Relaxed structures: amorphous Si56N39O5 at 2.488 g/cm³

A learned potential made each cell by melting and quenching, and DFT then relaxed it at 0 K.

A cell of the glass, at a fixed density (N38O5Si55), relaxed in r2SCAN+rVV10:
98
Lattice="11.2913 0 0 0 11.2913 0 0 0 11.2913" pbc="T T T"
N 10.275 1.685 0.159
Si 6.273 10.284 0.208
O 9.559 7.913 0.345
Si 2.111 9.571 0.286
Si 9.528 6.323 0.508
N 9.789 10.327 0.753
Si 10.96 0.265 0.854
Si 8.955 2.536 0.928
N 2.206 5.841 0.911
N 0.905 8.421 0.861
N 7.885 5.889 1.046
Si 8.222 10.632 1.397
Si 5.211 4.315 1.529
N 2.976 10.496 1.469
N 8.022 1.14 1.551
N 10.785 5.954 1.639
O 6.438 3.253 1.723
Si 0.937 6.976 1.741
N 3.791 3.462 1.922
Si 4.69 10.638 1.933
Si 2.367 4.436 2.044
N 0.88 3.534 2.201
N 0.392 0.57 2.337
N 5.121 0.999 2.422
Si 6.665 1.76 2.397
N 5.306 5.792 2.447
N 9.334 3.516 2.473
Si 10.766 4.515 2.572
Si 7.056 6.222 2.612
Si 1.972 11.207 2.689
O 8.005 9.742 2.811
Si 0.845 2.069 3.144
Si 3.965 2.131 3.116
N 2.45 1.46 3.238
N 2.652 5.254 3.533
N 1.059 7.372 3.457
Si 7.173 8.458 3.522
Si 4.121 6.194 3.692
N 3.686 7.903 3.759
Si 4.928 9.177 3.788
N 7.167 2.282 3.939
Si 8.257 3.627 3.934
N 7.376 5.155 4.002
N 2.032 10.234 4.07
N 11.125 4.998 4.221
Si 2.09 8.517 4.268
Si 1.296 5.904 4.4
N 0.076 2.255 4.694
N 4.424 2.383 4.772
Si 6.083 2.271 5.269
N 4.731 5.792 5.284
Si 10.772 3.765 5.359
N 9.082 3.514 5.495
Si 6.382 5.26 5.515
Si 1.987 11.1 5.669
Si 0.001 1.054 6.04
N 1.879 6.119 6.016
Si 7.155 8.111 5.979
Si 5.297 9.547 6.118
Si 3.719 1.493 6.19
N 6.525 3.68 6.239
Si 3.586 6.202 6.619
N 7.018 6.422 6.639
Si 1.718 9.005 6.6
Si 5.982 0.442 6.664
N 0.2 4.191 6.84
Si 8.092 3.358 6.958
Si 0.911 5.66 7.462
Si 3.72 8.407 7.528
Si 9.701 10.839 7.522
Si 0.467 2.765 7.777
Si 8.229 8.932 7.824
Si 2.798 2.622 8.129
N 8.628 4.545 8.088
Si 7.844 6.074 8.128
Si 7.512 1.313 8.317
N 8.95 7.395 8.276
Si 0.276 9.627 8.312
Si 2.956 4.94 8.576
N 9.11 0.636 8.815
Si 10.469 6.98 8.984
N 10.663 3.019 9.123
Si 5.993 9.352 9.43
Si 1.195 0.157 9.518
Si 9.49 4.188 9.565
O 7.067 5.886 9.599
N 11.052 8.515 9.583
Si 5.56 0.438 9.698
Si 10.404 1.443 9.719
Si 3.259 1.324 9.991
Si 3.626 8.417 9.966
N 10.016 5.738 10.188
Si 2.914 6.223 10.636
N 8.39 3.635 10.871
Si 7.186 4.997 10.988
N 0.777 10.635 11.08
O 5.582 4.723 11.274
Si 10.738 9.025 11.278

A cell of the glass, at a fixed density (N40O5Si57), relaxed in r2SCAN+rVV10:
102
Lattice="11.4364 0 0 0 11.4364 0 0 0 11.4364" pbc="T T T"
Si 1.179 3.722 0.147
O 5.229 8.531 0.352
N 10.045 7.695 0.528
O 7.378 10.081 0.765
O 3.835 1.737 1.125
Si 0.468 10.18 1.175
Si 5.266 5.59 1.367
Si 3.798 0.155 1.596
Si 4.343 7.728 1.569
Si 2.09 6.783 1.742
Si 7.509 6.086 1.797
O 5.405 11.294 1.879
Si 10.728 8.286 1.995
Si 10.009 1.755 2.225
Si 6.774 10.514 2.232
Si 0.324 3.247 2.289
N 0.532 7.19 2.634
N 7.887 4.71 2.865
N 5.032 4.761 2.893
N 2.248 5.403 2.919
N 10.867 4.585 3.034
N 9.31 8.737 2.991
Si 11.075 11.328 2.984
N 7.89 0.011 3.149
N 6.536 9.101 3.198
Si 7.798 7.884 3.366
N 9.065 2.439 3.558
Si 0.644 5.708 3.589
N 6.206 2.396 3.748
Si 6.439 4.137 3.655
Si 9.329 4.174 3.699
Si 3.541 4.531 3.68
Si 4.871 8.673 3.694
Si 9.172 10.311 3.738
Si 3.448 10.759 3.833
N 3.377 2.774 3.852
Si 7.661 1.51 4.043
Si 1.711 2.25 4.106
Si 4.708 2.008 4.645
Si 1.237 11.417 4.579
N 4.374 0.339 4.998
N 7.956 7.392 5.061
N 4.868 7.824 5.119
N 6.518 4.823 5.277
N 9.325 4.888 5.303
N 0.735 5.414 5.301
N 3.67 5.007 5.363
N 8.74 10.108 5.422
Si 7.863 5.782 5.749
N 7.647 1.25 5.784
N 5.062 2.708 6.226
Si 5.106 4.506 6.232
Si 2.186 4.963 6.209
Si 8.197 8.665 6.233
Si 10.776 4.871 6.253
Si 8.756 0.08 6.423
Si 1.434 2.794 6.42
Si 5.065 8.653 6.533
Si 4.419 10.89 6.52
Si 11.188 11.413 6.735
N 11.164 3.241 6.828
Si 6.287 1.702 6.929
N 6.724 9.02 7.127
N 2.806 10.731 7.297
N 9.494 8.358 7.371
N 5.619 0.175 7.537
N 7.894 6.015 7.473
N 2.217 5.904 7.644
N 10.778 5.978 7.599
N 0.96 8.449 7.727
Si 1.829 0.725 7.795
N 5.122 5.354 7.761
Si 2.546 9.097 7.788
N 3.899 8.038 7.872
Si 10.83 9.352 7.914
Si 10.584 2.136 8.025
Si 9.297 6.77 8.096
N 8.241 11.308 8.102
N 7.039 2.487 8.211
Si 0.813 6.711 8.177
Si 6.73 10.396 8.217
Si 3.752 6.282 8.399
Si 8.385 1.532 8.712
Si 6.648 5.668 8.755
Si 6.961 3.418 9.703
N 10.692 9.399 9.7
O 6.478 9.84 9.744
N 9.306 6.915 9.787
N 0.735 6.856 9.928
Si 2.039 0.885 10.136
N 3.442 5.77 10.061
Si 0.027 2.115 10.249
N 8.169 2.065 10.354
Si 10.733 7.723 10.408
Si 4.65 4.531 10.751
Si 1.87 5.926 10.915
Si 10.447 10.667 10.867
Si 6.698 8.988 11.157
Si 9.451 1.388 11.32
Si 3.24 2.649 11.306
Si 8.435 7.2 11.297
Si 2.538 10.327 11.386

A cell of the glass, at a fixed density (N38O5Si55), relaxed in r2SCAN+rVV10:
98
Lattice="11.2913 0 0 0 11.2913 0 0 0 11.2913" pbc="T T T"
N 8.321 3.407 0.27
Si 4.9 6.224 0.256
Si 5.738 10.104 0.346
N 3.756 4.933 0.436
Si 2.167 5.647 0.516
N 8.801 0.746 0.573
N 5.646 2.845 0.58
N 9.835 9.297 0.641
Si 6.844 4.142 0.721
Si 1.747 10.322 0.807
Si 9.261 7.631 0.905
Si 4.088 3.381 1.116
N 1.163 4.45 1.128
Si 10.723 4.676 1.089
Si 1.119 2.695 1.232
N 10.714 6.682 1.214
Si 9.131 2.239 1.374
N 10.72 2.734 1.369
Si 9.131 10.607 1.543
N 2.243 7.032 1.566
Si 3.837 9.804 1.635
N 5.075 6.872 1.894
N 7.8 7.754 1.904
Si 7.197 9.426 2.11
N 7.018 4.892 2.305
Si 0.663 7.224 2.271
Si 3.588 7.59 2.526
N 9.809 4.815 2.643
Si 6.661 6.596 2.589
Si 2.899 2.503 2.828
Si 4.022 0.418 2.999
N 8.392 2.482 3.019
Si 0.948 10.293 3.021
N 0.224 8.705 3.077
Si 8.314 4.202 3.218
N 0.808 6.174 3.658
N 6.359 9.657 3.673
Si 10.19 11.149 3.676
Si 10.585 5.534 3.983
N 3.211 7.324 4.237
N 6.771 6.976 4.321
Si 8.793 1.546 4.443
Si 5.968 11.281 4.351
N 9.67 6.946 4.515
Si 10.589 8.391 4.569
Si 2.909 10.461 4.736
N 9.667 9.842 4.826
N 7.571 0.404 4.888
N 8.237 4.695 4.875
Si 1.707 6.803 4.959
Si 6.242 8.501 4.95
O 10.842 4.451 5.203
Si 8.159 6.403 5.159
Si 3.952 8.462 5.384
N 0.672 8.164 5.634
Si 8.354 10.424 5.848
N 9.203 2.366 5.994
Si 9.446 4.043 5.962
O 1.977 5.703 6.124
Si 4.426 0.162 6.29
N 7.263 9.11 6.284
Si 1.303 9.608 6.401
O 2.803 3.226 6.886
N 8.201 6.653 6.868
Si 0.646 0.511 7.348
Si 2.265 4.682 7.35
N 8.838 11.257 7.291
Si 2.896 1.658 7.41
Si 9.605 1.507 7.469
Si 7.715 8.104 7.643
Si 2.964 8.585 7.645
Si 9.171 5.526 7.764
O 0.932 4.387 8.262
O 3.371 5.445 8.289
Si 4.38 10.258 8.402
N 10.53 6.396 8.524
N 9.068 8.838 8.484
Si 9.111 10.526 8.845
N 6.656 7.558 8.936
N 9.041 2.17 9.105
N 8.177 4.928 9.068
Si 3.007 6.759 9.231
Si 0.291 5.345 9.453
Si 9.978 7.725 9.504
Si 0.082 11.108 9.493
Si 3.664 0.961 9.59
Si 5.454 8.568 9.757
Si 7.458 6.277 9.933
Si 9.074 3.73 10.001
Si 8.146 0.931 10.193
N 1.659 6.154 10.204
N 4.295 7.296 10.312
N 10.544 4.488 10.547
N 8.784 7.101 10.642
Si 1.596 1.042 10.879
Si 5.782 1.301 10.856
Si 11.268 9.205 10.856
N 6.395 5.543 11.063

A cell of the glass, at a fixed density (N40O5Si57), relaxed in r2SCAN+rVV10:
102
Lattice="11.4364 0 0 0 11.4364 0 0 0 11.4364" pbc="T T T"
Si 2.565 1.145 0.087
Si 9.804 3.677 0.326
Si 9.664 6.723 0.408
N 0.011 7.237 0.425
Si 4.958 8.541 0.434
O 6.581 8.476 0.424
Si 4.671 2.002 0.528
Si 2.948 6.347 0.647
N 0.012 3.341 0.91
N 2.579 4.653 0.874
N 4.549 6.864 0.87
N 9.502 5.217 1.149
N 8.968 8.144 1.104
Si 8.615 1.908 1.161
O 1.517 1.134 1.401
N 0.102 9.974 1.455
N 10.11 0.995 1.562
Si 0.123 1.913 1.818
Si 7.414 8.215 1.8
N 4.388 9.359 1.832
Si 3.721 3.664 1.86
N 2.166 7.305 1.919
Si 0.479 6.975 2.268
Si 10.261 10.938 2.346
Si 5.169 6.367 2.413
Si 5.552 1.232 2.563
N 4.939 4.682 2.589
N 6.813 6.822 2.599
Si 10.258 5.211 2.801
Si 3.299 8.338 2.816
N 7.064 9.59 2.796
Si 5.487 10.37 2.752
Si 0.76 9.626 3.048
Si 7.605 2.413 3.215
N 11.407 8.141 3.45
N 0.081 2.24 3.57
N 2.341 9.491 3.62
N 4.302 7.277 3.723
Si 8.486 10.099 3.702
N 11.406 10.971 3.738
Si 3.588 2.083 3.771
Si 6.088 4.151 3.885
Si 10.087 3.129 4.075
N 2.463 0.785 4.208
Si 7 6.346 4.31
Si 0.738 0.91 4.433
N 4.753 10.366 4.351
Si 10.034 8.416 4.572
Si 3.083 10.664 4.648
Si 9.226 6.264 4.693
Si 5.013 7.24 5.347
Si 7.51 0.105 5.443
Si 4.705 3.192 5.575
Si 5.832 9.942 5.602
N 10.164 3.357 5.837
N 0.394 0.941 6.144
N 2.676 10.457 6.327
N 4.883 8.723 6.422
Si 9.295 4.777 6.53
Si 4.755 5.277 6.656
Si 10.195 9.397 6.795
Si 10.803 2.135 6.926
Si 1.25 11.164 7.088
Si 6.955 4.411 7.187
Si 3.509 9.296 7.337
Si 8.87 11.263 7.297
Si 6.074 2.198 7.353
N 0.348 9.704 7.473
N 9.547 1.35 7.847
N 2.561 7.951 7.949
N 9.188 8.359 7.877
N 10.097 5.379 7.979
N 0.26 2.941 8.187
N 4.138 5.338 8.329
N 1.713 0.438 8.582
Si 1.075 8.633 8.604
Si 9.881 6.985 8.69
Si 8.168 9.6 8.831
N 3.837 10.131 8.9
Si 10.872 4.22 9.038
Si 3.471 6.817 8.975
O 6.538 9.472 8.986
Si 5.639 4.599 9.116
N 0.107 7.338 9.053
Si 0.878 1.744 9.312
O 4.867 7.602 9.27
Si 9.485 1.714 9.598
Si 5.071 9.188 9.656
Si 2.446 10.831 9.808
Si 5.861 2.377 9.952
N 9.691 3.453 10.027
O 10.978 1.1 10.069
N 0.533 4.886 10.211
N 1.299 9.512 10.159
N 9.166 7.068 10.254
Si 0.804 6.541 10.379
N 1.902 2.438 10.51
N 2.505 6.74 10.456
Si 7.594 0.92 10.699
Si 9.161 8.829 10.823
Si 1.337 3.838 11.357
Si 0.022 9.208 11.36

A cell of the glass, at a fixed density (N38O5Si55), relaxed in r2SCAN+rVV10:
98
Lattice="11.2913 0 0 0 11.2913 0 0 0 11.2913" pbc="T T T"
Si 7.804 0.49 0.035
Si 2.587 1.156 0.335
O 8.681 1.589 0.813
N 10.641 8.418 0.917
Si 2.888 10.013 0.953
O 6.687 11.137 1.05
N 3.855 0.167 1.086
Si 9.55 7.031 1.054
Si 2.193 4.05 1.249
Si 10.597 4.96 1.177
Si 3.934 7.704 1.175
Si 5.098 3.571 1.416
Si 7.915 4.898 1.396
N 1.877 2.32 1.521
N 8.084 6.592 1.821
Si 5.356 0.428 1.897
N 9.34 3.996 1.883
N 0.846 4.867 1.901
N 3.72 4.402 2.049
N 6.542 4.241 2.086
N 5.406 2.086 2.247
Si 9.176 2.305 2.181
N 5.241 6.997 2.154
Si 0.134 9.278 2.196
N 2.768 6.865 2.344
N 1.87 9.657 2.312
N 10.598 1.486 2.645
Si 6.837 7.236 2.817
Si 4.093 5.894 2.903
Si 1.281 6.158 2.994
Si 0.932 1.98 3.087
Si 10.312 11.066 3.085
Si 6.537 2.949 3.313
N 7.997 2.007 3.413
Si 7.551 9.312 3.61
Si 5.316 10.395 3.841
Si 11.219 7.737 3.874
Si 2.787 9.712 3.892
Si 1.238 0.068 4.371
N 6.949 6.452 4.406
N 0.855 3.004 4.592
N 4.364 5.811 4.594
N 6.142 3.568 4.775
Si 0.967 4.728 4.927
Si 8.138 1.255 4.977
Si 5.957 5.18 5.131
Si 1.777 8.152 5.272
Si 7.851 7.599 5.365
Si 10.067 11.186 5.47
Si 10.127 6.872 5.729
N 0.384 0.545 5.841
Si 3.183 6.284 5.757
N 10.79 5.266 5.863
Si 6.21 11.169 5.876
N 2.257 4.865 6.079
Si 0.588 2.183 6.216
Si 8.758 2.531 6.757
N 6.274 5.291 6.868
N 10.466 2.863 6.997
Si 0.102 8.407 6.971
Si 7.151 9.199 6.964
N 3.982 6.693 7.223
Si 9.476 9.854 7.287
N 1.919 2.372 7.353
Si 10.622 4.551 7.476
Si 2.237 4.08 7.581
Si 7.62 4.382 7.554
Si 4.962 0.49 7.9
O 8.136 1.508 7.945
Si 4.942 5.489 7.988
Si 3.659 8.074 8.224
N 9.145 5.087 8.323
N 0.823 4.762 8.391
Si 2.62 1.206 8.52
N 3.723 4.244 8.457
Si 5.474 9.497 8.699
Si 6.731 1.841 8.765
N 6.706 3.573 8.807
Si 1.461 8.343 8.868
N 5.608 6.001 9.515
Si 10.095 10.277 9.543
Si 1.206 10.692 9.53
Si 0.884 5.333 10.023
Si 9.208 5.422 10.047
N 0.805 7.155 10.021
N 2.929 2.002 10.114
Si 3.529 3.659 10.079
Si 6.327 4.54 10.173
Si 4.786 7.428 10.178
O 6.902 1.287 10.265
Si 10.658 8.104 10.464
N 9.289 7.068 10.576
O 8.863 10.784 10.561
N 10.703 4.743 10.733
N 2.262 4.571 10.863
N 5.025 3.732 10.998
N 7.824 4.806 10.951
N 1.803 10.921 11.164

A cell of the glass, at a fixed density (N40O5Si57), relaxed in r2SCAN+rVV10:
102
Lattice="11.4364 0 0 0 11.4364 0 0 0 11.4364" pbc="T T T"
Si 2.093 11.385 0.137
Si 7.78 0.67 0.248
N 2.738 9.776 0.43
N 0.332 11.337 0.389
Si 5.804 2.985 0.515
Si 6.092 9.69 0.453
O 11.046 8.716 0.622
N 10.172 2.294 0.703
Si 7.626 7.078 0.857
N 2.881 1.254 1.043
Si 10.779 3.914 1
N 6.532 1.492 1.206
N 9.017 11.292 1.225
N 7.424 8.833 1.251
Si 10.53 0.712 1.367
Si 3.275 6.628 1.446
Si 5.073 4.962 1.627
N 5.07 10.491 1.619
Si 3.515 9.735 1.969
Si 11.1 8.909 2.238
Si 8.335 10 2.194
Si 5.865 0.386 2.403
Si 2.705 4.624 2.428
N 3.586 8.035 2.463
N 10.714 4.186 2.736
O 9.561 9.125 2.828
Si 3.016 1.091 2.858
N 2.516 10.833 2.94
N 11.077 0.553 3.035
Si 7.013 6.094 3.038
O 0.396 7.674 3.025
N 7.209 10.958 3.184
Si 0.786 10.584 3.263
N 4.721 1.241 3.412
Si 0.759 4.184 3.756
N 7.878 4.798 3.907
Si 4.456 5.17 3.962
Si 9.52 4.155 4.059
Si 3.861 7.551 4.153
Si 10.289 0.987 4.553
Si 0.824 8.042 4.591
Si 1.5 2.148 4.706
N 9.405 2.492 4.673
N 5.327 3.863 4.81
N 5.1 8.516 4.813
N 0.672 9.761 4.834
Si 5.209 2.08 4.907
O 2.38 7.629 4.872
Si 6.709 7.637 4.945
Si 7.272 11.187 4.891
N 6.786 1.411 5.288
N 9.013 11.323 5.306
Si 6.828 4.607 5.358
O 11.233 7.104 5.427
N 0.372 0.933 5.5
Si 11.108 5.423 5.454
Si 5.379 9.882 5.938
Si 8.229 2.148 5.975
N 6.481 6.15 6.012
N 4.01 1.754 6.137
Si 0.71 10.794 6.254
Si 2.816 3.006 6.624
N 7.63 3.666 6.552
Si 3.825 0.192 6.985
Si 9.256 11.137 7.038
N 2.179 10.741 7.203
N 10.786 10.338 7.299
N 9.104 1.436 7.363
N 5.512 8.963 7.419
Si 0.456 5.288 7.623
Si 6.968 6.388 7.666
Si 2.771 5.807 7.812
Si 7.217 8.668 7.79
N 8.075 10.218 7.92
N 2.175 2.392 8.134
Si 8.109 4.304 8.139
Si 4.37 7.801 8.127
Si 9.839 2.552 8.524
Si 10.737 9.221 8.671
Si 0.747 3.224 8.779
N 5.597 6.694 8.9
Si 2.156 10.139 8.866
Si 3.253 1.378 9.134
N 3.309 8.84 9.113
Si 10.959 6.658 9.323
N 7.428 8.461 9.547
N 0.728 9.531 9.583
Si 8.093 9.996 9.719
N 2.424 0.076 9.889
N 9.778 9.983 9.973
Si 1.872 6.066 10.143
Si 6.293 7.451 10.321
Si 7.549 3.958 10.497
Si 9.092 2.237 10.713
Si 3.445 8.596 10.812
N 7.005 10.815 10.83
Si 11.182 9.951 10.965
Si 1.446 3.934 11.059
N 5.144 8.514 11.105
Si 9.345 5.592 11.175
Si 3.461 2.505 11.305
N 2.775 7.066 11.29
